Relaxed structures from a DFT study of gaseous SiFCl; name: chlorofluorosilylene

They can include metastable forms and fragments. An ion may have rearranged or come apart. Learned potentials proposed many of the starting structures.

The neutral form of SiFCl (1 Cl, 1 F and 1 Si atoms, singlet), relaxed in ωB97X-D3(BJ):
3
pbc="F F F"
Si 0.203 0.685 0.348
F -1.252 0.04 0.569
Cl 1.049 -0.725 -0.917

The cation of SiFCl (1 Cl, 1 F and 1 Si atoms, charge +1, doublet), relaxed in ωB97X-D3(BJ):
3
pbc="F F F"
Si 0.115 0.494 0.298
F -1.343 0.077 0.6
Cl 1.229 -0.572 -0.898

The anion of SiFCl (1 Cl, 1 F and 1 Si atoms, charge -1, doublet), relaxed in ωB97X-D3(BJ):
3
pbc="F F F"
Si 0.285 0.749 0.359
F -1.257 0.146 0.638
Cl 0.971 -0.895 -0.997
